Relaxed structures from a DFT study of HF adsorbed on Si-terminated CoSi2(111)

They can include metastable forms and reference structures, such as a clean host or a free molecule. Learned potentials proposed many of the starting structures, and made any amorphous part.

A slab (Co36FHSi72), relaxed in rev-vdW-DF2 with the first 54 atoms held:
110
Lattice="11.3475 0 0 -5.6737 9.8272 0 0 0 27.5" pbc="T T F"
Si 0 2.184 6
Si 3.783 2.184 6
Si 7.565 2.184 6
Si -1.891 5.46 6
Si 1.891 5.46 6
Si 5.674 5.46 6
Si -3.782 8.735 6
Si 0 8.735 6
Si 3.783 8.735 6
Co 1.891 1.092 6.772
Co 5.674 1.092 6.772
Co 9.456 1.092 6.772
Co 0 4.368 6.772
Co 3.783 4.368 6.772
Co 7.565 4.368 6.772
Co -1.891 7.643 6.772
Co 1.891 7.643 6.772
Co 5.674 7.643 6.772
Si 0 0 7.544
Si 3.783 0 7.544
Si 7.565 0 7.544
Si -1.891 3.276 7.544
Si 1.891 3.276 7.544
Si 5.674 3.276 7.544
Si -3.783 6.552 7.544
Si 0 6.552 7.544
Si 3.783 6.552 7.544
Si 1.891 1.092 9.088
Si 5.674 1.092 9.088
Si 9.456 1.092 9.088
Si 0 4.368 9.088
Si 3.783 4.368 9.088
Si 7.565 4.368 9.088
Si -1.891 7.643 9.088
Si 1.891 7.643 9.088
Si 5.674 7.643 9.088
Co 0 0 9.861
Co 3.783 0 9.861
Co 7.565 0 9.861
Co -1.891 3.276 9.861
Co 1.891 3.276 9.861
Co 5.674 3.276 9.861
Co -3.783 6.552 9.861
Co 0 6.552 9.861
Co 3.783 6.552 9.861
Si 0 2.184 10.633
Si 3.783 2.184 10.633
Si 7.565 2.184 10.633
Si -1.891 5.46 10.633
Si 1.891 5.46 10.633
Si 5.674 5.46 10.633
Si -3.782 8.735 10.633
Si 0 8.735 10.633
Si 3.783 8.735 10.633
Si -1.856 3.255 12.194
Si 1.927 3.255 12.194
Si 5.709 3.255 12.193
Si -3.747 6.531 12.193
Si 0.036 6.531 12.194
Si 3.818 6.531 12.193
Si -5.638 9.807 12.193
Si -1.855 9.807 12.193
Si 1.927 9.807 12.193
Co 0.033 2.165 12.938
Co 3.816 2.165 12.938
Co 7.597 2.165 12.937
Co -1.859 5.441 12.938
Co 1.924 5.441 12.938
Co 5.707 5.441 12.937
Co -3.749 8.717 12.937
Co 0.033 8.717 12.937
Co 3.815 8.717 12.937
Si 1.919 1.076 13.713
Si 5.701 1.076 13.718
Si 9.483 1.077 13.713
Si 0.027 4.352 13.713
Si 3.81 4.352 13.713
Si 7.592 4.352 13.713
Si -1.864 7.628 13.713
Si 1.918 7.628 13.713
Si 5.701 7.628 13.711
Si 0.029 2.168 15.257
Si 3.812 2.167 15.256
Si 7.592 2.167 15.255
Si -1.863 5.444 15.257
Si 1.92 5.443 15.257
Si 5.703 5.445 15.254
Si -3.755 8.718 15.255
Si 0.028 8.721 15.255
Si 3.812 8.718 15.255
Co 1.919 1.076 16.015
Co 5.7 1.077 16.03
Co 9.482 1.076 16.015
Co 0.027 4.352 16.014
Co 3.811 4.352 16.015
Co 7.591 4.352 16.015
Co -1.864 7.63 16.015
Co 1.918 7.63 16.015
Co 5.701 7.628 16.012
Si -1.871 3.263 16.697
Si 1.914 3.263 16.698
Si 5.695 3.266 16.696
Si -3.761 6.54 16.698
Si 0.022 6.54 16.697
Si 3.804 6.54 16.697
Si -5.652 9.814 16.697
Si -1.871 9.815 16.697
Si 1.914 9.815 16.697
H 5.686 1.104 18.555
F 5.676 1.123 19.506

A slab (Co36FHSi72), relaxed in rev-vdW-DF2 with the first 54 atoms held:
110
Lattice="11.3475 0 0 -5.6737 9.8272 0 0 0 27.5" pbc="T T F"
Si 0 2.184 6
Si 3.783 2.184 6
Si 7.565 2.184 6
Si -1.891 5.46 6
Si 1.891 5.46 6
Si 5.674 5.46 6
Si -3.782 8.735 6
Si 0 8.735 6
Si 3.783 8.735 6
Co 1.891 1.092 6.772
Co 5.674 1.092 6.772
Co 9.456 1.092 6.772
Co 0 4.368 6.772
Co 3.783 4.368 6.772
Co 7.565 4.368 6.772
Co -1.891 7.643 6.772
Co 1.891 7.643 6.772
Co 5.674 7.643 6.772
Si 0 0 7.544
Si 3.783 0 7.544
Si 7.565 0 7.544
Si -1.891 3.276 7.544
Si 1.891 3.276 7.544
Si 5.674 3.276 7.544
Si -3.783 6.552 7.544
Si 0 6.552 7.544
Si 3.783 6.552 7.544
Si 1.891 1.092 9.088
Si 5.674 1.092 9.088
Si 9.456 1.092 9.088
Si 0 4.368 9.088
Si 3.783 4.368 9.088
Si 7.565 4.368 9.088
Si -1.891 7.643 9.088
Si 1.891 7.643 9.088
Si 5.674 7.643 9.088
Co 0 0 9.861
Co 3.783 0 9.861
Co 7.565 0 9.861
Co -1.891 3.276 9.861
Co 1.891 3.276 9.861
Co 5.674 3.276 9.861
Co -3.783 6.552 9.861
Co 0 6.552 9.861
Co 3.783 6.552 9.861
Si 0 2.184 10.633
Si 3.783 2.184 10.633
Si 7.565 2.184 10.633
Si -1.891 5.46 10.633
Si 1.891 5.46 10.633
Si 5.674 5.46 10.633
Si -3.782 8.735 10.633
Si 0 8.735 10.633
Si 3.783 8.735 10.633
Si -1.854 3.255 12.193
Si 1.927 3.255 12.193
Si 5.71 3.255 12.193
Si -3.746 6.53 12.194
Si 0.036 6.53 12.193
Si 3.819 6.53 12.194
Si -5.637 9.806 12.194
Si -1.855 9.806 12.193
Si 1.928 9.806 12.193
Co 0.033 2.165 12.937
Co 3.816 2.165 12.937
Co 7.598 2.165 12.937
Co -1.858 5.44 12.938
Co 1.924 5.44 12.937
Co 5.707 5.44 12.938
Co -3.749 8.716 12.938
Co 0.033 8.716 12.937
Co 3.816 8.716 12.938
Si 1.919 1.076 13.713
Si 5.702 1.076 13.711
Si 9.485 1.076 13.713
Si 0.028 4.351 13.718
Si 3.81 4.351 13.713
Si 7.593 4.351 13.713
Si -1.863 7.627 13.713
Si 1.919 7.627 13.713
Si 5.702 7.627 13.713
Si 0.029 2.168 15.255
Si 3.813 2.166 15.255
Si 7.594 2.166 15.255
Si -1.86 5.442 15.256
Si 1.919 5.442 15.255
Si 5.704 5.442 15.257
Si -3.753 8.718 15.257
Si 0.03 8.719 15.255
Si 3.812 8.718 15.257
Co 1.919 1.077 16.015
Co 5.702 1.076 16.012
Co 9.484 1.077 16.015
Co 0.028 4.351 16.03
Co 3.809 4.351 16.015
Co 7.594 4.35 16.015
Co -1.862 7.627 16.015
Co 1.918 7.626 16.015
Co 5.702 7.627 16.015
Si -1.87 3.262 16.697
Si 1.916 3.261 16.696
Si 5.696 3.262 16.697
Si -3.759 6.538 16.698
Si 0.023 6.539 16.697
Si 3.804 6.538 16.697
Si -5.651 9.815 16.697
Si -1.868 9.814 16.697
Si 1.914 9.814 16.698
H 0.03 4.341 18.549
F 0.031 4.331 19.5

A slab (Co36FHSi72), relaxed in rev-vdW-DF2 with the first 54 atoms held:
110
Lattice="11.3475 0 0 -5.6737 9.8272 0 0 0 27.5" pbc="T T F"
Si 0 2.184 6
Si 3.783 2.184 6
Si 7.565 2.184 6
Si -1.891 5.46 6
Si 1.891 5.46 6
Si 5.674 5.46 6
Si -3.782 8.735 6
Si 0 8.735 6
Si 3.783 8.735 6
Co 1.891 1.092 6.772
Co 5.674 1.092 6.772
Co 9.456 1.092 6.772
Co 0 4.368 6.772
Co 3.783 4.368 6.772
Co 7.565 4.368 6.772
Co -1.891 7.643 6.772
Co 1.891 7.643 6.772
Co 5.674 7.643 6.772
Si 0 0 7.544
Si 3.783 0 7.544
Si 7.565 0 7.544
Si -1.891 3.276 7.544
Si 1.891 3.276 7.544
Si 5.674 3.276 7.544
Si -3.783 6.552 7.544
Si 0 6.552 7.544
Si 3.783 6.552 7.544
Si 1.891 1.092 9.088
Si 5.674 1.092 9.088
Si 9.456 1.092 9.088
Si 0 4.368 9.088
Si 3.783 4.368 9.088
Si 7.565 4.368 9.088
Si -1.891 7.643 9.088
Si 1.891 7.643 9.088
Si 5.674 7.643 9.088
Co 0 0 9.861
Co 3.783 0 9.861
Co 7.565 0 9.861
Co -1.891 3.276 9.861
Co 1.891 3.276 9.861
Co 5.674 3.276 9.861
Co -3.783 6.552 9.861
Co 0 6.552 9.861
Co 3.783 6.552 9.861
Si 0 2.184 10.633
Si 3.783 2.184 10.633
Si 7.565 2.184 10.633
Si -1.891 5.46 10.633
Si 1.891 5.46 10.633
Si 5.674 5.46 10.633
Si -3.782 8.735 10.633
Si 0 8.735 10.633
Si 3.783 8.735 10.633
Si -1.855 3.255 12.193
Si 1.927 3.255 12.193
Si 5.71 3.255 12.193
Si -3.746 6.53 12.194
Si 0.036 6.53 12.193
Si 3.818 6.53 12.194
Si -5.637 9.807 12.194
Si -1.855 9.806 12.193
Si 1.928 9.806 12.193
Co 0.033 2.166 12.937
Co 3.815 2.165 12.937
Co 7.598 2.165 12.937
Co -1.858 5.44 12.938
Co 1.924 5.44 12.937
Co 5.707 5.44 12.938
Co -3.749 8.716 12.938
Co 0.033 8.716 12.937
Co 3.815 8.716 12.938
Si 1.919 1.077 13.713
Si 5.702 1.076 13.711
Si 9.484 1.076 13.713
Si 0.028 4.352 13.719
Si 3.81 4.352 13.713
Si 7.593 4.352 13.713
Si -1.863 7.627 13.713
Si 1.919 7.627 13.713
Si 5.702 7.628 13.713
Si 0.029 2.169 15.256
Si 3.813 2.167 15.255
Si 7.593 2.166 15.255
Si -1.861 5.442 15.256
Si 1.919 5.442 15.256
Si 5.703 5.443 15.257
Si -3.753 8.719 15.257
Si 0.029 8.72 15.255
Si 3.812 8.719 15.257
Co 1.919 1.077 16.015
Co 5.701 1.076 16.012
Co 9.484 1.077 16.015
Co 0.027 4.352 16.03
Co 3.809 4.351 16.015
Co 7.593 4.351 16.015
Co -1.862 7.627 16.015
Co 1.918 7.627 16.015
Co 5.702 7.628 16.014
Si -1.87 3.262 16.697
Si 1.914 3.263 16.697
Si 5.696 3.263 16.697
Si -3.759 6.538 16.698
Si 0.022 6.541 16.696
Si 3.804 6.538 16.697
Si -5.651 9.815 16.697
Si -1.869 9.815 16.697
Si 1.913 9.815 16.698
H 0.005 4.375 18.559
F -0.013 4.394 19.509
